Relaxed structures from a DFT study of atomic I adsorbed on Al/Ir-terminated IrAl(110)

They can include metastable forms and reference structures, such as a clean host or a free molecule. Learned potentials proposed many of the starting structures, and made any amorphous part.

A slab (Al32IIr32), relaxed in rev-vdW-DF2 with the first 32 atoms held:
65
Lattice="10.4141 0 0 -3.4714 9.8185 0 0 0 22.5" pbc="T T F"
Ir 0.868 1.227 6
Al 3.471 1.227 6
Ir 6.075 1.227 6
Al 8.678 1.227 6
Al 0 3.682 6
Ir 2.603 3.682 6
Al 5.207 3.682 6
Ir 7.81 3.682 6
Ir -0.868 6.136 6
Al 1.736 6.136 6
Ir 4.339 6.136 6
Al 6.943 6.136 6
Al -1.736 8.591 6
Ir 0.868 8.591 6
Al 3.471 8.591 6
Ir 6.075 8.591 6
Al 0 0 8.126
Ir 2.603 0 8.126
Al 5.207 0 8.126
Ir 7.81 0 8.126
Ir -0.868 2.455 8.126
Al 1.736 2.455 8.126
Ir 4.339 2.455 8.126
Al 6.943 2.455 8.126
Al -1.736 4.909 8.126
Ir 0.868 4.909 8.126
Al 3.471 4.909 8.126
Ir 6.075 4.909 8.126
Ir -2.603 7.364 8.126
Al 0 7.364 8.126
Ir 2.603 7.364 8.126
Al 5.207 7.364 8.126
Ir 0.862 1.233 10.197
Ir 6.076 1.226 10.199
Ir 2.587 3.694 10.21
Ir 7.812 3.682 10.199
Ir -0.858 6.123 10.205
Ir 4.323 6.148 10.21
Ir 0.883 8.586 10.205
Ir 6.068 8.595 10.197
Al 3.47 1.229 10.258
Al 8.675 1.229 10.261
Al -0.009 3.674 10.303
Al 5.212 3.679 10.279
Al 1.734 6.138 10.271
Al 6.941 6.138 10.258
Al -1.742 8.596 10.28
Al 3.476 8.602 10.303
Ir 2.603 0.033 12.273
Ir 7.831 0.042 12.29
Ir 4.316 2.434 12.271
Ir 9.513 2.421 12.289
Ir 6.087 4.938 12.271
Ir 0.854 4.975 12.33
Ir 2.537 7.355 12.33
Ir 7.779 7.353 12.273
Al 3.542 4.859 12.449
Al -0.086 7.425 12.448
Al 5.22 0.012 12.524
Al 1.704 2.465 12.497
Al 6.909 2.478 12.538
Al 8.671 4.893 12.524
Al 5.186 7.391 12.497
Al -3.456 9.807 12.542
I 1.985 5.96 14.701

A slab (Al32IIr32), relaxed in rev-vdW-DF2 with the first 32 atoms held:
65
Lattice="10.4141 0 0 -3.4714 9.8185 0 0 0 22.5" pbc="T T F"
Ir 0.868 1.227 6
Al 3.471 1.227 6
Ir 6.075 1.227 6
Al 8.678 1.227 6
Al 0 3.682 6
Ir 2.603 3.682 6
Al 5.207 3.682 6
Ir 7.81 3.682 6
Ir -0.868 6.136 6
Al 1.736 6.136 6
Ir 4.339 6.136 6
Al 6.943 6.136 6
Al -1.736 8.591 6
Ir 0.868 8.591 6
Al 3.471 8.591 6
Ir 6.075 8.591 6
Al 0 0 8.126
Ir 2.603 0 8.126
Al 5.207 0 8.126
Ir 7.81 0 8.126
Ir -0.868 2.455 8.126
Al 1.736 2.455 8.126
Ir 4.339 2.455 8.126
Al 6.943 2.455 8.126
Al -1.736 4.909 8.126
Ir 0.868 4.909 8.126
Al 3.471 4.909 8.126
Ir 6.075 4.909 8.126
Ir -2.603 7.364 8.126
Al 0 7.364 8.126
Ir 2.603 7.364 8.126
Al 5.207 7.364 8.126
Ir 0.867 1.228 10.199
Ir 6.081 1.222 10.197
Ir 2.587 3.687 10.206
Ir 7.818 3.678 10.197
Ir -0.851 6.125 10.21
Ir 4.329 6.15 10.206
Ir 0.884 8.579 10.209
Ir 6.074 8.591 10.199
Al 3.473 1.226 10.258
Al 8.681 1.225 10.261
Al -0.005 3.67 10.303
Al 5.212 3.678 10.279
Al 1.737 6.135 10.27
Al 6.945 6.135 10.258
Al -1.741 8.595 10.279
Al 3.48 8.6 10.303
Ir 2.628 0.021 12.271
Ir 7.844 0.032 12.29
Ir 4.341 2.421 12.272
Ir 9.527 2.411 12.29
Ir 0.936 4.916 12.329
Ir 6.108 4.919 12.273
Ir 2.618 7.298 12.329
Ir 7.8 7.334 12.271
Al 3.559 4.848 12.449
Al -0.069 7.415 12.448
Al 1.724 2.442 12.524
Al 6.928 2.464 12.542
Al -1.714 4.881 12.497
Al 5.215 7.378 12.523
Al -3.437 9.794 12.537
Al 1.769 9.807 12.498
I 1.471 6.323 14.697

A slab (Al32IIr32), relaxed in rev-vdW-DF2 with the first 32 atoms held:
65
Lattice="10.4141 0 0 -3.4714 9.8185 0 0 0 22.5" pbc="T T F"
Ir 0.868 1.227 6
Al 3.471 1.227 6
Ir 6.075 1.227 6
Al 8.678 1.227 6
Al 0 3.682 6
Ir 2.603 3.682 6
Al 5.207 3.682 6
Ir 7.81 3.682 6
Ir -0.868 6.136 6
Al 1.736 6.136 6
Ir 4.339 6.136 6
Al 6.943 6.136 6
Al -1.736 8.591 6
Ir 0.868 8.591 6
Al 3.471 8.591 6
Ir 6.075 8.591 6
Al 0 0 8.126
Ir 2.603 0 8.126
Al 5.207 0 8.126
Ir 7.81 0 8.126
Ir -0.868 2.455 8.126
Al 1.736 2.455 8.126
Ir 4.339 2.455 8.126
Al 6.943 2.455 8.126
Al -1.736 4.909 8.126
Ir 0.868 4.909 8.126
Al 3.471 4.909 8.126
Ir 6.075 4.909 8.126
Ir -2.603 7.364 8.126
Al 0 7.364 8.126
Ir 2.603 7.364 8.126
Al 5.207 7.364 8.126
Ir 0.867 1.228 10.195
Ir 6.073 1.23 10.198
Ir 2.599 3.684 10.198
Ir 7.808 3.684 10.194
Ir -0.872 6.137 10.198
Ir 4.318 6.151 10.229
Ir 0.889 8.576 10.207
Ir 6.072 8.595 10.198
Al 3.47 1.224 10.271
Al 8.683 1.239 10.267
Al -0.009 3.674 10.268
Al 5.204 3.685 10.269
Al 1.727 6.13 10.283
Al 6.939 6.138 10.269
Al -1.734 8.594 10.271
Al 3.475 8.602 10.284
Ir 2.592 0.009 12.272
Ir 7.828 0.041 12.266
Ir 4.327 2.461 12.277
Ir 9.537 2.461 12.287
Ir 0.835 4.88 12.266
Ir 6.062 4.919 12.266
Ir 2.521 7.42 12.317
Ir 7.799 7.372 12.277
Al 0.01 0.02 12.541
Al 5.188 0.04 12.503
Al 1.719 2.439 12.541
Al 6.937 2.48 12.535
Al 3.454 4.886 12.492
Al 8.653 4.906 12.535
Al -0.045 7.369 12.502
Al 5.221 7.389 12.49
I 3.412 6.776 14.831

A slab (Al32IIr32), relaxed in rev-vdW-DF2 with the first 32 atoms held:
65
Lattice="10.4141 0 0 -3.4714 9.8185 0 0 0 22.5" pbc="T T F"
Ir 0.868 1.227 6
Al 3.471 1.227 6
Ir 6.075 1.227 6
Al 8.678 1.227 6
Al 0 3.682 6
Ir 2.603 3.682 6
Al 5.207 3.682 6
Ir 7.81 3.682 6
Ir -0.868 6.136 6
Al 1.736 6.136 6
Ir 4.339 6.136 6
Al 6.943 6.136 6
Al -1.736 8.591 6
Ir 0.868 8.591 6
Al 3.471 8.591 6
Ir 6.075 8.591 6
Al 0 0 8.126
Ir 2.603 0 8.126
Al 5.207 0 8.126
Ir 7.81 0 8.126
Ir -0.868 2.455 8.126
Al 1.736 2.455 8.126
Ir 4.339 2.455 8.126
Al 6.943 2.455 8.126
Al -1.736 4.909 8.126
Ir 0.868 4.909 8.126
Al 3.471 4.909 8.126
Ir 6.075 4.909 8.126
Ir -2.603 7.364 8.126
Al 0 7.364 8.126
Ir 2.603 7.364 8.126
Al 5.207 7.364 8.126
Ir 0.861 1.231 10.197
Ir 6.091 1.222 10.205
Ir 2.598 3.687 10.197
Ir 7.812 3.68 10.199
Ir -0.866 6.136 10.198
Ir 4.324 6.148 10.21
Ir 0.878 8.578 10.205
Ir 6.059 8.602 10.21
Al 3.466 1.231 10.28
Al 8.684 1.238 10.303
Al -0.002 3.684 10.262
Al 5.206 3.683 10.258
Al 1.727 6.128 10.303
Al 6.948 6.133 10.278
Al -1.737 8.592 10.258
Al 3.47 8.592 10.271
Ir -0.846 2.495 12.29
Ir 4.34 2.488 12.273
Ir 0.836 4.875 12.29
Ir 6.053 4.888 12.271
Ir -2.591 7.391 12.271
Ir 2.587 7.43 12.33
Ir -0.899 9.807 12.273
Ir 4.271 9.812 12.33
Al 5.122 0.06 12.449
Al 5.279 7.313 12.449
Al 10.394 0.025 12.496
Al 1.752 2.443 12.543
Al 6.956 2.467 12.524
Al 3.441 4.919 12.496
Al 8.646 4.931 12.537
Al -0.007 7.347 12.525
I 3.737 8.403 14.698
